Relaxed point defects in KMg2Au3 (Cmcm)

Each is one defect in a periodic cell, named by the atoms that it adds and removes. Nearby atoms may have rearranged, and its site needn't be the most stable one. Unless it was free, the lattice is the bulk crystal's, which may come from another functional.

One Mg vacancy (Au24K8Mg15), relaxed in r2SCAN:
47
Lattice="0 8.3639 -6.041 0 16.7278 0 11.4665 0 0" pbc="T T T"
Mg 9.389 12.369 -6.016
Mg 2.044 12.529 -6.01
Mg 2.224 20.541 -6.04
Mg 9.327 20.65 -6.02
Au 2.414 23.116 -4.844
Au 9.233 6.508 -4.697
Au 5.7 9.078 -4.71
Au 3.323 10.559 -4.656
Au 9.131 14.89 -4.676
K 0.013 9.633 -4.613
Au 2.324 14.952 -4.572
Au 5.718 17.533 -4.58
Au 0.04 21.625 -4.605
K 5.709 13.897 -4.495
K 5.779 22.085 -4.528
Au 7.995 10.697 -4.4
Au 11.465 13.429 -4.449
K 0.01 17.987 -4.443
Au 8.003 19.075 -4.291
Au 3.429 19.02 -4.174
Mg 3.659 8.104 -3.2
Mg 7.78 8.151 -3.074
Mg 9.332 4.337 -2.991
Mg 2.206 4.373 -2.989
Mg 2.232 12.58 -3.04
Mg 9.284 12.661 -2.99
Mg 7.765 16.521 -3.004
Mg 3.663 16.581 -2.836
Au 2.295 10.065 -1.913
Au 9.176 10.123 -1.796
Au 9.199 18.505 -1.72
Au 0.033 3.324 -1.611
K 5.715 11.121 -1.648
Au 0.024 11.636 -1.571
K 11.444 7.052 -1.547
K 0.063 15.293 -1.477
Au 2.475 18.636 -1.45
K 5.768 2.815 -1.42
Au 5.72 7.565 -1.355
Au 8.021 5.982 -1.292
Au 3.414 6.062 -1.268
Au 3.518 14.224 -1.348
Au 8.033 14.303 -1.286
Au 5.729 15.892 -1.232
Mg 8.023 0.119 -0.017
Mg 7.948 8.544 -0.015
Mg 3.47 8.582 -0.003
